Relaxed structures from a DFT study of these cases:
- (cyclopentadienyl)tris(dimethylamido)hafnium adsorbed on a full inhibitor layer of ethanol (bound by EtOH → C2H5O* + ½ H2; 4.7 per nm²) on bare Cu(111)
- the reaction HfCp(NMe2)3 → C11H22HfN3* + H* (by C-H scission; HfCp(NMe2)3 = (cyclopentadienyl)tris(dimethylamido)hafnium) at a full inhibitor layer of ethanol (bound by EtOH → C2H5O* + ½ H2; 4.7 per nm²) on bare Cu(111)
- the reaction [C2H5O]* + HfCp(NMe2)3 → NMe2* + [C2H5O]Hf(C5H5)(NMe2)2 (HfCp(NMe2)3 = (cyclopentadienyl)tris(dimethylamido)hafnium) at a full inhibitor layer of ethanol (bound by EtOH → C2H5O* + ½ H2; 4.7 per nm²) on bare Cu(111)
- the reaction HfCp(NMe2)3 → Hf(C5H5)(NMe2)2* + NMe2* (HfCp(NMe2)3 = (cyclopentadienyl)tris(dimethylamido)hafnium) at a full inhibitor layer of ethanol (bound by EtOH → C2H5O* + ½ H2; 4.7 per nm²) on bare Cu(111)
- (cyclopentadienyl)tris(dimethylamido)hafnium adsorbed on a full inhibitor layer of ethanol (bound by EtOH → C2H5O* + ½ H2; 4.7 per nm²), less one molecule per cell, on bare Cu(111)
- the reaction HfCp(NMe2)3 → Hf(C5H5)(NMe2)2* + NMe2* (HfCp(NMe2)3 = (cyclopentadienyl)tris(dimethylamido)hafnium) at a full inhibitor layer of ethanol (bound by EtOH → C2H5O* + ½ H2; 4.7 per nm²), less one molecule per cell, on bare Cu(111)
- the reaction [C2H5O]* + HfCp(NMe2)3 → NMe2* + [C2H5O]Hf(C5H5)(NMe2)2 (HfCp(NMe2)3 = (cyclopentadienyl)tris(dimethylamido)hafnium) at a full inhibitor layer of ethanol (bound by EtOH → C2H5O* + ½ H2; 4.7 per nm²), less one molecule per cell, on bare Cu(111)
- the reaction HfCp(NMe2)3 → C11H22HfN3* + H* (by C-H scission; HfCp(NMe2)3 = (cyclopentadienyl)tris(dimethylamido)hafnium) at a full inhibitor layer of ethanol (bound by EtOH → C2H5O* + ½ H2; 4.7 per nm²), less one molecule per cell, on bare Cu(111)

They can include metastable forms and reference structures, such as a clean host or a free molecule. Learned potentials proposed many of the starting structures, and made any amorphous part.

A slab (C12Cu108H30O6), relaxed in r2SCAN+rVV10 with the first 54 atoms held:
156
Lattice="13.0813 0 0 -6.5407 11.3288 0 0 0 25" pbc="T T F"
Cu 2.907 0 6
Cu 7.267 0 6
Cu 11.628 0 6
Cu 0.727 1.259 6
Cu 5.087 1.259 6
Cu 9.448 1.259 6
Cu -1.454 2.518 6
Cu 2.907 2.518 6
Cu 7.267 2.518 6
Cu 0.727 3.776 6
Cu 5.087 3.776 6
Cu 9.448 3.776 6
Cu -1.454 5.035 6
Cu 2.907 5.035 6
Cu 7.267 5.035 6
Cu -3.634 6.294 6
Cu 0.727 6.294 6
Cu 5.087 6.294 6
Cu -1.454 7.553 6
Cu 2.907 7.553 6
Cu 7.267 7.553 6
Cu -3.634 8.811 6
Cu 0.727 8.811 6
Cu 5.087 8.811 6
Cu -5.814 10.07 6
Cu -1.453 10.07 6
Cu 2.907 10.07 6
Cu 1.454 0 8.056
Cu 5.814 0 8.056
Cu 10.174 0 8.056
Cu -0.727 1.259 8.056
Cu 3.634 1.259 8.056
Cu 7.994 1.259 8.056
Cu 1.454 2.518 8.056
Cu 5.814 2.518 8.056
Cu 10.174 2.518 8.056
Cu -0.727 3.776 8.056
Cu 3.634 3.776 8.056
Cu 7.994 3.776 8.056
Cu -2.907 5.035 8.056
Cu 1.454 5.035 8.056
Cu 5.814 5.035 8.056
Cu -0.727 6.294 8.056
Cu 3.634 6.294 8.056
Cu 7.994 6.294 8.056
Cu -2.907 7.553 8.056
Cu 1.454 7.553 8.056
Cu 5.814 7.553 8.056
Cu -5.087 8.811 8.056
Cu -0.727 8.811 8.056
Cu 3.634 8.811 8.056
Cu -2.907 10.07 8.056
Cu 1.454 10.07 8.056
Cu 5.814 10.07 8.056
Cu 8.723 0 10.101
Cu 2.162 1.25 10.113
Cu 6.512 1.239 10.099
Cu 10.896 1.242 10.121
Cu 4.348 2.494 10.086
Cu 8.727 2.498 10.089
Cu 2.184 3.767 10.127
Cu 6.549 3.777 10.096
Cu 10.893 3.754 10.081
Cu 0.003 5.028 10.082
Cu 4.339 5.022 10.105
Cu 8.717 5.012 10.126
Cu -2.202 6.306 10.129
Cu 2.17 6.278 10.097
Cu 6.547 6.28 10.094
Cu -0.003 7.539 10.129
Cu 4.358 7.541 10.066
Cu 8.704 7.525 10.089
Cu -2.184 8.8 10.087
Cu 2.155 8.798 10.099
Cu 6.547 8.793 10.13
Cu -0.011 10.045 10.09
Cu -4.381 10.078 10.12
Cu 4.36 10.068 10.084
Cu -2.188 11.312 10.129
Cu 6.53 11.321 10.093
Cu -0.005 2.518 10.15
Cu 2.899 2.545 12.125
Cu 7.243 2.492 12.088
Cu 5.095 3.774 12.09
Cu 9.419 3.776 12.124
Cu -1.464 5.031 12.062
Cu 0.719 6.322 12.128
Cu 5.072 6.296 12.096
Cu 2.935 7.564 12.104
Cu -3.66 8.793 12.062
Cu 5.051 8.768 12.108
Cu 2.905 10.042 12.12
Cu -1.469 10.078 12.129
Cu 0.73 11.321 12.094
Cu 5.029 11.261 12.135
Cu 9.391 1.167 12.186
Cu 0.723 1.278 12.155
Cu 5.155 1.254 12.187
Cu -1.426 2.53 12.161
Cu 0.695 3.742 12.174
Cu 2.996 5.049 12.189
Cu 7.209 4.955 12.177
Cu -3.595 6.275 12.182
Cu -1.493 7.489 12.18
Cu 7.219 7.578 12.176
Cu 0.815 8.818 12.185
Cu 7.256 10.018 12.192
Cu -3.668 11.242 12.166
O 13.015 0.037 13.531
O 3.594 1.245 13.49
O 10.137 2.492 13.502
O 1.466 5.056 13.498
O 7.966 6.255 13.507
O -0.711 8.801 13.49
H 7.906 3.169 14.799
C 3.585 1.374 14.905
C 9.977 2.6 14.912
H 4.145 3.451 14.881
C 1.382 5.135 14.915
H -0.678 5.756 14.917
C 7.911 6.263 14.928
C -0.753 8.882 14.909
C 6.326 11.284 14.944
H 8.169 1.433 15.022
H 5.506 2.334 15.044
H 5.829 6.799 15.034
H -2.875 9.217 14.953
H -0.442 4.009 15.056
H 6.133 5.058 15.063
H -2.403 7.525 15.142
H 7.032 9.264 15.092
H 2.549 1.538 15.232
H 10.344 3.585 15.226
H 1.796 6.1 15.235
H -0.456 9.896 15.208
H 5.285 11.024 15.174
H 3.931 0.429 15.345
C 8.528 2.425 15.31
C 4.472 2.516 15.348
H 2.007 4.343 15.348
H 8.589 5.485 15.307
H 8.286 7.23 15.285
H -0.013 8.184 15.321
H -4.785 10.488 15.27
H -0.013 0.945 15.375
H 10.603 1.839 15.394
C -0.052 4.981 15.37
C 6.5 6.025 15.418
C -2.139 8.551 15.414
C -5.819 10.244 15.519
H 8.402 2.548 16.389
H 4.44 2.639 16.434
H -0.131 5.058 16.458
H 6.462 6.036 16.51
H -2.202 8.655 16.5
H 7.166 10.186 16.606

A slab (C23Cu108H53HfN3O6), relaxed in r2SCAN+rVV10 with the first 54 atoms held:
194
Lattice="13.0813 0 0 -6.5407 11.3288 0 0 0 30" pbc="T T F"
Cu 2.907 0 6
Cu 7.267 0 6
Cu 11.628 0 6
Cu 0.727 1.259 6
Cu 5.087 1.259 6
Cu 9.448 1.259 6
Cu -1.454 2.518 6
Cu 2.907 2.518 6
Cu 7.267 2.518 6
Cu 0.727 3.776 6
Cu 5.087 3.776 6
Cu 9.448 3.776 6
Cu -1.454 5.035 6
Cu 2.907 5.035 6
Cu 7.267 5.035 6
Cu -3.634 6.294 6
Cu 0.727 6.294 6
Cu 5.087 6.294 6
Cu -1.454 7.553 6
Cu 2.907 7.553 6
Cu 7.267 7.553 6
Cu -3.634 8.811 6
Cu 0.727 8.811 6
Cu 5.087 8.811 6
Cu -5.814 10.07 6
Cu -1.453 10.07 6
Cu 2.907 10.07 6
Cu 1.454 0 8.056
Cu 5.814 0 8.056
Cu 10.174 0 8.056
Cu -0.727 1.259 8.056
Cu 3.634 1.259 8.056
Cu 7.994 1.259 8.056
Cu 1.454 2.518 8.056
Cu 5.814 2.518 8.056
Cu 10.174 2.518 8.056
Cu -0.727 3.776 8.056
Cu 3.634 3.776 8.056
Cu 7.994 3.776 8.056
Cu -2.907 5.035 8.056
Cu 1.454 5.035 8.056
Cu 5.814 5.035 8.056
Cu -0.727 6.294 8.056
Cu 3.634 6.294 8.056
Cu 7.994 6.294 8.056
Cu -2.907 7.553 8.056
Cu 1.454 7.553 8.056
Cu 5.814 7.553 8.056
Cu -5.087 8.811 8.056
Cu -0.727 8.811 8.056
Cu 3.634 8.811 8.056
Cu -2.907 10.07 8.056
Cu 1.454 10.07 8.056
Cu 5.814 10.07 8.056
Cu -2.185 8.794 10.048
Cu 2.187 1.243 10.099
Cu 6.529 1.235 10.117
Cu 10.902 1.237 10.111
Cu -0.029 2.519 10.129
Cu 4.344 2.502 10.081
Cu 8.726 2.523 10.084
Cu 2.172 3.745 10.119
Cu 6.547 3.79 10.08
Cu 10.879 3.755 10.107
Cu -0.005 5.021 10.098
Cu 4.336 5.033 10.104
Cu -2.206 6.281 10.09
Cu 2.155 6.261 10.081
Cu 6.542 6.289 10.092
Cu 4.365 7.544 10.1
Cu 8.71 7.521 10.128
Cu 2.163 8.807 10.077
Cu 6.545 8.787 10.117
Cu -4.362 10.068 10.148
Cu 0.004 10.056 10.091
Cu 4.343 10.052 10.116
Cu -2.19 11.32 10.091
Cu 2.174 11.325 10.112
Cu 6.531 11.298 10.073
Cu 8.722 5.042 10.187
Cu 0.001 7.532 10.153
Cu 2.883 7.524 12.04
Cu -1.467 10.04 12.048
Cu 11.616 0.014 12.118
Cu 0.72 1.238 12.057
Cu 9.405 1.235 12.093
Cu 5.121 1.256 12.138
Cu 7.235 2.527 12.075
Cu 5.088 3.756 12.067
Cu -1.459 5.02 12.069
Cu 2.946 5.011 12.145
Cu 5.032 6.263 12.124
Cu -1.459 7.552 12.132
Cu -3.613 8.788 12.131
Cu 2.918 10.04 12.131
Cu 7.217 0.04 12.165
Cu -1.434 2.495 12.203
Cu 2.898 2.52 12.156
Cu 0.688 3.699 12.168
Cu 9.404 3.814 12.2
Cu 7.235 5 12.183
Cu 0.688 6.308 12.191
Cu 7.296 7.548 12.164
Cu 5.025 8.74 12.151
Cu 0.682 8.76 12.167
Cu -5.753 10.041 12.162
Cu -3.642 11.26 12.202
Cu -3.579 6.264 12.441
H -2.813 7.7 13.102
O 1.497 4.949 13.54
O 5.798 10.048 13.493
O 1.446 10.065 13.524
O 3.674 1.224 13.553
O 10.101 2.359 13.592
O 6.392 6.365 13.586
H -0.999 5.517 14.257
H 8.931 4.642 14.442
C 9.274 5.682 14.458
H 7.8 1.379 14.613
H 3.92 6.407 14.581
H 8.44 6.36 14.631
H -4.27 8.983 14.735
H -0.462 1.01 14.798
H 1.822 2.622 14.821
H 5.635 2.592 14.76
H -1.85 4.074 14.812
H 1.081 0.147 14.858
C 4.069 1.128 14.916
C 9.872 1.89 14.914
C 1.686 4.76 14.938
C 6.021 6.219 14.949
H 2.331 7.998 14.908
C 1.401 9.934 14.935
C 5.889 10.205 14.899
H 4.747 0.272 15.021
H 10.219 0.849 14.984
H 0.571 7.943 14.991
H 4.703 7.921 15.016
H -1.62 8.964 14.987
C -1.588 5.095 15.106
H 0.198 3.213 15.16
H 2.745 4.905 15.177
H 5.991 5.146 15.189
C 4.679 6.852 15.23
C 0.06 0.162 15.25
C 8.411 1.973 15.302
H 8.05 3.003 15.261
H 4.085 3.254 15.292
N -2.748 5.899 15.34
C 1.455 8.481 15.348
H 6.422 9.338 15.313
H 4.874 10.199 15.323
H 0.481 10.407 15.306
C 4.755 2.395 15.379
C 1.256 3.378 15.371
H 2.248 10.48 15.371
H 3.185 0.915 15.533
H 1.129 5.535 15.477
H 10.479 2.476 15.619
H 6.788 6.676 15.592
C -3.728 9.128 15.663
C -2.32 9.12 15.799
H -0.945 5.063 15.985
H 0.104 0.315 16.332
H 8.256 1.595 16.317
H 4.381 6.706 16.274
H 5.073 2.302 16.422
H 1.429 3.232 16.442
H 1.521 8.389 16.436
C -4.287 9.342 16.943
Hf -3.082 7.079 17.021
H -0.115 7.033 17.118
H 8.975 4.51 17.169
H 7.215 4.693 17.178
C -2.011 9.333 17.164
H -5.341 9.392 17.168
H -1.02 9.381 17.593
C 8.137 4.942 17.725
N 8.297 6.382 17.884
C -3.231 9.47 17.874
H 0.276 5.604 18.073
C -0.286 6.551 18.084
H 6.238 6.821 18.092
N -1.696 6.328 18.312
C 7.191 6.93 18.632
H 8.09 4.437 18.701
H 7.345 7.987 18.844
H 0.166 7.189 18.861
H -3.331 9.628 18.938
H -1.42 4.685 19.609
C -1.92 5.665 19.578
H 7.073 6.411 19.595
H -2.986 5.511 19.747
H -1.523 6.254 20.419

A slab (C23Cu108H53HfN3O6), relaxed in r2SCAN+rVV10 with the first 54 atoms held:
194
Lattice="13.0813 0 0 -6.5407 11.3288 0 0 0 30" pbc="T T F"
Cu 2.907 0 6
Cu 7.267 0 6
Cu 11.628 0 6
Cu 0.727 1.259 6
Cu 5.087 1.259 6
Cu 9.448 1.259 6
Cu -1.454 2.518 6
Cu 2.907 2.518 6
Cu 7.267 2.518 6
Cu 0.727 3.776 6
Cu 5.087 3.776 6
Cu 9.448 3.776 6
Cu -1.454 5.035 6
Cu 2.907 5.035 6
Cu 7.267 5.035 6
Cu -3.634 6.294 6
Cu 0.727 6.294 6
Cu 5.087 6.294 6
Cu -1.454 7.553 6
Cu 2.907 7.553 6
Cu 7.267 7.553 6
Cu -3.634 8.811 6
Cu 0.727 8.811 6
Cu 5.087 8.811 6
Cu -5.814 10.07 6
Cu -1.453 10.07 6
Cu 2.907 10.07 6
Cu 1.454 0 8.056
Cu 5.814 0 8.056
Cu 10.174 0 8.056
Cu -0.727 1.259 8.056
Cu 3.634 1.259 8.056
Cu 7.994 1.259 8.056
Cu 1.454 2.518 8.056
Cu 5.814 2.518 8.056
Cu 10.174 2.518 8.056
Cu -0.727 3.776 8.056
Cu 3.634 3.776 8.056
Cu 7.994 3.776 8.056
Cu -2.907 5.035 8.056
Cu 1.454 5.035 8.056
Cu 5.814 5.035 8.056
Cu -0.727 6.294 8.056
Cu 3.634 6.294 8.056
Cu 7.994 6.294 8.056
Cu -2.907 7.553 8.056
Cu 1.454 7.553 8.056
Cu 5.814 7.553 8.056
Cu -5.087 8.811 8.056
Cu -0.727 8.811 8.056
Cu 3.634 8.811 8.056
Cu -2.907 10.07 8.056
Cu 1.454 10.07 8.056
Cu 5.814 10.07 8.056
Cu -2.19 8.802 10.044
Cu 8.718 0.003 10.119
Cu 2.19 1.242 10.097
Cu 6.528 1.232 10.125
Cu 10.902 1.24 10.113
Cu -0.017 2.521 10.127
Cu 4.35 2.5 10.084
Cu 8.727 2.512 10.084
Cu 2.178 3.751 10.119
Cu 6.541 3.784 10.08
Cu 10.885 3.758 10.095
Cu -0.005 5.019 10.097
Cu 4.335 5.037 10.115
Cu 8.71 5.017 10.136
Cu -2.195 6.303 10.076
Cu 2.152 6.267 10.079
Cu 6.538 6.289 10.101
Cu -0.003 7.545 10.147
Cu 4.37 7.541 10.111
Cu 8.713 7.55 10.124
Cu 2.163 8.808 10.079
Cu 6.542 8.792 10.124
Cu -0.004 10.059 10.11
Cu 4.346 10.054 10.108
Cu -2.185 11.316 10.111
Cu 6.536 11.298 10.079
Cu -4.364 10.073 10.16
Cu 11.624 0.025 12.11
Cu 0.723 1.24 12.065
Cu 9.414 1.24 12.125
Cu 2.892 2.526 12.142
Cu 7.241 2.517 12.081
Cu 5.081 3.757 12.063
Cu -1.486 5.067 12.059
Cu 2.891 7.514 12.051
Cu 5.028 8.726 12.147
Cu -1.471 10.028 12.102
Cu 2.928 10.05 12.114
Cu 7.23 0.033 12.186
Cu 5.132 1.252 12.163
Cu -1.406 2.518 12.172
Cu 0.693 3.719 12.174
Cu 9.404 3.811 12.172
Cu 2.923 5.028 12.158
Cu 7.264 4.979 12.174
Cu -3.609 6.274 12.165
Cu 0.683 6.309 12.16
Cu 5.039 6.265 12.169
Cu 7.321 7.542 12.168
Cu -1.488 7.55 12.162
Cu -3.614 8.782 12.183
Cu 0.708 8.751 12.169
Cu -5.757 10.038 12.197
Cu -3.659 11.28 12.201
H -2.148 8.846 13.126
O 10.178 2.478 13.546
O 1.506 10.027 13.545
O 5.727 10.038 13.49
O 3.654 1.269 13.561
O 1.454 4.919 13.6
O 6.511 6.246 13.58
H -1.723 4.923 14.268
H -0.07 6.294 14.693
H 8.023 1.71 14.843
H 6.045 3.873 14.782
H 4.578 4.856 14.792
C -2.416 5.565 14.811
H 1.856 7.707 14.822
H 8.226 8.005 14.819
H 3.4 8.546 14.772
H -0.311 0.914 14.903
C 10.097 2.22 14.934
H 2.768 4.003 14.881
C 1.827 4.562 14.92
H 9.634 5.24 14.894
H -0.599 7.959 14.918
C 1.688 9.852 14.935
C 5.616 10.192 14.894
C 3.806 1.305 14.968
H 5.952 1.331 14.975
H 0.579 2.826 14.976
C 6.377 5.998 14.961
H -1.273 11.042 14.989
H 10.456 1.2 15.131
H 4.57 10.414 15.146
H -5.529 11.088 15.106
C 5.569 4.748 15.236
C 2.41 8.553 15.238
H -2.864 9.695 15.221
H 3.744 2.345 15.314
H 8.316 3.391 15.294
H 2.255 10.706 15.335
C 5.141 0.725 15.386
H 2.976 0.758 15.433
C 8.674 2.366 15.427
H 7.378 5.906 15.414
H 5.882 6.864 15.425
C -0.593 6.962 15.38
H 5.875 9.242 15.376
H 0.705 9.862 15.427
C 6.517 11.302 15.38
H 10.77 2.906 15.47
H 2.02 5.476 15.501
C 0.784 3.699 15.6
N -1.966 6.526 15.593
H -0.154 4.236 15.754
C -4.625 8.473 15.769
C -3.561 9.38 15.985
H 5.459 4.576 16.311
H -0.054 7.012 16.328
H 2.53 8.407 16.316
H 12.996 0.091 16.466
H 5.242 0.701 16.477
H 8.585 2.094 16.484
H 1.147 3.352 16.573
C 7.778 8.307 16.995
H 6.918 7.677 17.159
Hf -2.978 7.374 17.298
H -0.727 9.351 17.261
C -3.586 9.778 17.344
H 9.938 3.872 17.55
H -2.9 10.46 17.821
H 7.537 4.482 17.9
H -1.901 5.081 17.883
C -4.661 9.103 17.973
N 9.186 5.778 18.114
C 10.191 4.721 18.199
H 0.537 8.574 18.212
C -0.512 8.905 18.236
C 7.897 5.293 18.548
H 7.158 6.092 18.538
N -1.405 7.799 18.523
H -4.937 9.181 19.015
H -0.589 9.7 18.994
H 10.298 4.352 19.228
H 7.952 4.894 19.57
H -0.088 6.796 19.839
C -1.106 7.214 19.814
H -1.807 6.415 20.052
H -1.167 7.964 20.617

A slab (C12Cu108H30O6), relaxed in r2SCAN+rVV10 with the first 54 atoms held:
156
Lattice="13.0813 0 0 -6.5407 11.3288 0 0 0 25" pbc="T T F"
Cu 2.907 0 6
Cu 7.267 0 6
Cu 11.628 0 6
Cu 0.727 1.259 6
Cu 5.087 1.259 6
Cu 9.448 1.259 6
Cu -1.454 2.518 6
Cu 2.907 2.518 6
Cu 7.267 2.518 6
Cu 0.727 3.776 6
Cu 5.087 3.776 6
Cu 9.448 3.776 6
Cu -1.454 5.035 6
Cu 2.907 5.035 6
Cu 7.267 5.035 6
Cu -3.634 6.294 6
Cu 0.727 6.294 6
Cu 5.087 6.294 6
Cu -1.454 7.553 6
Cu 2.907 7.553 6
Cu 7.267 7.553 6
Cu -3.634 8.811 6
Cu 0.727 8.811 6
Cu 5.087 8.811 6
Cu -5.814 10.07 6
Cu -1.453 10.07 6
Cu 2.907 10.07 6
Cu 1.454 0 8.056
Cu 5.814 0 8.056
Cu 10.174 0 8.056
Cu -0.727 1.259 8.056
Cu 3.634 1.259 8.056
Cu 7.994 1.259 8.056
Cu 1.454 2.518 8.056
Cu 5.814 2.518 8.056
Cu 10.174 2.518 8.056
Cu -0.727 3.776 8.056
Cu 3.634 3.776 8.056
Cu 7.994 3.776 8.056
Cu -2.907 5.035 8.056
Cu 1.454 5.035 8.056
Cu 5.814 5.035 8.056
Cu -0.727 6.294 8.056
Cu 3.634 6.294 8.056
Cu 7.994 6.294 8.056
Cu -2.907 7.553 8.056
Cu 1.454 7.553 8.056
Cu 5.814 7.553 8.056
Cu -5.087 8.811 8.056
Cu -0.727 8.811 8.056
Cu 3.634 8.811 8.056
Cu -2.907 10.07 8.056
Cu 1.454 10.07 8.056
Cu 5.814 10.07 8.056
Cu 2.161 1.245 10.112
Cu 6.519 1.242 10.098
Cu 10.9 1.243 10.118
Cu 4.352 2.492 10.082
Cu 8.733 2.502 10.09
Cu 2.185 3.765 10.125
Cu 6.551 3.778 10.093
Cu 10.895 3.759 10.089
Cu 0.01 5.024 10.085
Cu 4.336 5.021 10.103
Cu 8.721 5.019 10.128
Cu -2.2 6.304 10.125
Cu 2.168 6.275 10.102
Cu 6.547 6.284 10.086
Cu -0.014 7.527 10.133
Cu 4.352 7.538 10.072
Cu 8.711 7.545 10.121
Cu -2.195 8.799 10.093
Cu 2.17 8.796 10.067
Cu 6.54 8.795 10.125
Cu -4.376 10.063 10.141
Cu -0.02 10.054 10.081
Cu 4.352 10.069 10.09
Cu -2.192 11.314 10.115
Cu 2.182 11.328 10.095
Cu 6.529 11.322 10.089
Cu -0.005 2.515 10.152
Cu 2.91 2.536 12.119
Cu 7.252 2.494 12.079
Cu 5.1 3.777 12.086
Cu 9.423 3.775 12.146
Cu -1.451 5.038 12.066
Cu 5.063 6.292 12.095
Cu 2.91 7.567 12.106
Cu 0.762 8.812 12.106
Cu 5.031 8.764 12.111
Cu 2.88 10.029 12.127
Cu -1.393 10.072 12.122
Cu 0.731 11.298 12.108
Cu 5.021 11.255 12.133
Cu 9.388 1.162 12.162
Cu 0.72 1.274 12.167
Cu 5.161 1.251 12.169
Cu -1.423 2.527 12.163
Cu 0.7 3.74 12.167
Cu 2.988 5.04 12.193
Cu 7.212 4.963 12.16
Cu -3.579 6.263 12.173
Cu 0.715 6.346 12.173
Cu -1.43 7.515 12.206
Cu 7.2 7.583 12.168
Cu -3.675 8.807 12.15
Cu 7.243 10.022 12.175
Cu -3.663 11.296 12.154
O 3.67 1.305 13.536
O 10.15 2.444 13.502
O 1.458 5.027 13.503
O 7.963 6.272 13.487
O -2.2 8.893 13.532
O 6.477 11.325 13.531
H 5.608 2.814 14.685
H -3.921 10.413 14.83
H 8.072 1.448 14.883
C 3.769 1.716 14.899
C 10.029 2.313 14.913
C 1.39 5.114 14.923
C 7.841 6.195 14.903
C -2.153 9.208 14.918
C 6.301 11.243 14.941
H 3.152 2.613 15.043
H 8.072 3.212 14.99
H 2.474 6.97 15.04
H 5.819 1.117 15.135
H 9.587 4.973 15.129
H -1.454 10.04 15.071
H 10.507 1.377 15.218
H -0.365 2.05 15.16
H 7.116 5.409 15.152
H 0.416 5.538 15.198
H 3.485 5.526 15.185
H 5.249 11.014 15.15
C 5.198 2.001 15.294
C 8.579 2.305 15.332
H 1.437 4.097 15.337
H -3.185 6.698 15.283
H 7.427 7.142 15.273
H -4.221 8.738 15.29
H 6.895 10.406 15.326
H 1.244 1.384 15.435
H 10.577 3.136 15.39
C -3.532 9.576 15.416
H 3.358 0.926 15.537
C 9.186 5.906 15.528
C 2.521 5.962 15.461
H -1.754 8.344 15.465
C 0.18 1.211 15.597
H 5.258 2.289 16.347
H 8.485 2.24 16.419
H -3.513 9.859 16.472
H 9.11 5.821 16.615
H 2.467 6.034 16.55
H -0.011 1.188 16.673

A slab (C23Cu108H53HfN3O6), relaxed in r2SCAN+rVV10 with the first 54 atoms held:
194
Lattice="13.0813 0 0 -6.5407 11.3288 0 0 0 30" pbc="T T F"
Cu 2.907 0 6
Cu 7.267 0 6
Cu 11.628 0 6
Cu 0.727 1.259 6
Cu 5.087 1.259 6
Cu 9.448 1.259 6
Cu -1.454 2.518 6
Cu 2.907 2.518 6
Cu 7.267 2.518 6
Cu 0.727 3.776 6
Cu 5.087 3.776 6
Cu 9.448 3.776 6
Cu -1.454 5.035 6
Cu 2.907 5.035 6
Cu 7.267 5.035 6
Cu -3.634 6.294 6
Cu 0.727 6.294 6
Cu 5.087 6.294 6
Cu -1.454 7.553 6
Cu 2.907 7.553 6
Cu 7.267 7.553 6
Cu -3.634 8.811 6
Cu 0.727 8.811 6
Cu 5.087 8.811 6
Cu -5.814 10.07 6
Cu -1.453 10.07 6
Cu 2.907 10.07 6
Cu 1.454 0 8.056
Cu 5.814 0 8.056
Cu 10.174 0 8.056
Cu -0.727 1.259 8.056
Cu 3.634 1.259 8.056
Cu 7.994 1.259 8.056
Cu 1.454 2.518 8.056
Cu 5.814 2.518 8.056
Cu 10.174 2.518 8.056
Cu -0.727 3.776 8.056
Cu 3.634 3.776 8.056
Cu 7.994 3.776 8.056
Cu -2.907 5.035 8.056
Cu 1.454 5.035 8.056
Cu 5.814 5.035 8.056
Cu -0.727 6.294 8.056
Cu 3.634 6.294 8.056
Cu 7.994 6.294 8.056
Cu -2.907 7.553 8.056
Cu 1.454 7.553 8.056
Cu 5.814 7.553 8.056
Cu -5.087 8.811 8.056
Cu -0.727 8.811 8.056
Cu 3.634 8.811 8.056
Cu -2.907 10.07 8.056
Cu 1.454 10.07 8.056
Cu 5.814 10.07 8.056
Cu 6.516 1.245 10.084
Cu 10.902 1.245 10.121
Cu 2.169 1.254 10.123
Cu -0.014 2.502 10.131
Cu 4.34 2.491 10.099
Cu 8.723 2.5 10.084
Cu 2.19 3.758 10.109
Cu 6.539 3.781 10.104
Cu 10.887 3.752 10.102
Cu 0.006 5.021 10.066
Cu 4.349 5.019 10.074
Cu 8.71 5.006 10.13
Cu -2.208 6.273 10.089
Cu 2.189 6.316 10.136
Cu 6.547 6.285 10.097
Cu -4.357 7.549 10.131
Cu 0 7.528 10.062
Cu 4.334 7.538 10.094
Cu -2.198 8.8 10.097
Cu 2.19 8.797 10.107
Cu 6.558 8.795 10.1
Cu -0.035 10.048 10.093
Cu -4.36 10.067 10.14
Cu 4.343 10.076 10.11
Cu -2.191 11.309 10.116
Cu 2.188 11.298 10.119
Cu 6.534 11.327 10.087
Cu 0.675 8.766 12.043
Cu 5.101 8.759 12.039
Cu 9.381 1.168 12.124
Cu 5.144 1.255 12.145
Cu 7.237 2.491 12.077
Cu 0.731 3.803 12.12
Cu 5.068 3.788 12.096
Cu -1.423 5.026 12.088
Cu 2.894 5.057 12.133
Cu -3.548 6.251 12.148
Cu 0.727 6.273 12.125
Cu 5.05 6.267 12.083
Cu -1.428 7.482 12.068
Cu 7.252 10.044 12.13
Cu -3.661 11.324 12.143
Cu 0.694 11.295 12.078
Cu 5.037 11.277 12.139
Cu 0.721 1.304 12.17
Cu -1.408 2.542 12.177
Cu 2.869 2.61 12.211
Cu 9.419 3.756 12.166
Cu 7.205 4.952 12.19
Cu 7.23 7.583 12.167
Cu -3.634 8.786 12.192
Cu -1.421 10.019 12.19
Cu 2.851 10.025 12.232
Cu 2.902 7.537 12.348
O 3.671 1.27 13.505
O 10.173 2.356 13.517
O 8.034 6.27 13.464
O 0.016 0.015 13.552
O -2.605 9.533 13.732
N 2.882 8.882 13.877
H 0.791 8.656 14.164
H 4.98 9.01 14.214
H 0.295 6.231 14.431
H 4.394 6.45 14.623
H -2.039 7.716 14.558
H 5.801 0.201 14.745
H 8.561 0.532 14.663
C 1.703 8.869 14.739
C 4.027 9.151 14.744
C -2.115 8.784 14.833
H -5.091 10.616 14.829
C 3.85 1.092 14.91
C 10.194 1.911 14.871
H 3.802 3.888 14.943
H 8.838 4.208 14.91
C 8.195 6.24 14.882
C -6.063 11.122 14.883
H 10.953 1.126 14.953
H 5.818 1.954 15.005
H -0.376 3.907 14.991
H -1.765 4.998 14.997
H 1.189 1.81 15.077
H 9.178 6.655 15.124
H -1.096 9.115 15.075
H 4.007 10.184 15.122
H 3.345 0.169 15.196
H 8.074 2.133 15.224
H 7.094 4.419 15.181
C 5.313 1.024 15.277
C 8.85 1.372 15.304
H 7.432 6.885 15.33
H 1.559 9.832 15.251
H 3.362 1.918 15.437
C 8.084 4.829 15.399
H 6.325 10.44 15.391
H 10.503 2.745 15.512
C -0.829 4.755 15.512
C 0.103 5.945 15.483
C 4.62 5.866 15.508
H 1.792 8.088 15.507
H 4.021 8.483 15.616
C 0.612 1.085 15.658
C 4.303 4.5 15.682
H -4.037 8.758 15.818
H -0.356 1.531 15.883
H -0.37 6.815 15.964
O 1.311 5.667 16.115
C -2.99 8.937 16.065
H 8.892 1.023 16.341
H 5.437 0.865 16.353
H -1.055 4.461 16.54
H 8.245 4.793 16.48
H -2.902 9.937 16.493
H 1.134 0.904 16.601
C 5.237 6.322 16.694
H -2.69 8.216 16.832
H 5.594 7.324 16.871
C 4.729 4.11 16.976
Hf 2.825 5.7 17.301
H 4.617 3.13 17.416
H 1.273 3.206 17.374
C 5.311 5.239 17.6
H 1.205 8.861 17.946
H 3.666 9.43 18.109
H 0.719 7.176 18.195
N 2.809 7.5 18.262
C 1.574 3.202 18.425
C 1.441 7.94 18.502
H 2.274 2.359 18.57
H 5.715 5.272 18.602
H 4.767 8.148 18.649
C 3.741 8.506 18.706
N 2.155 4.473 18.792
H 0.676 2.978 19.023
H 1.27 8.14 19.569
H 3.547 8.788 19.752
C 2.557 4.506 20.177
H 3.328 3.751 20.409
H 2.96 5.489 20.433
H 1.705 4.306 20.845
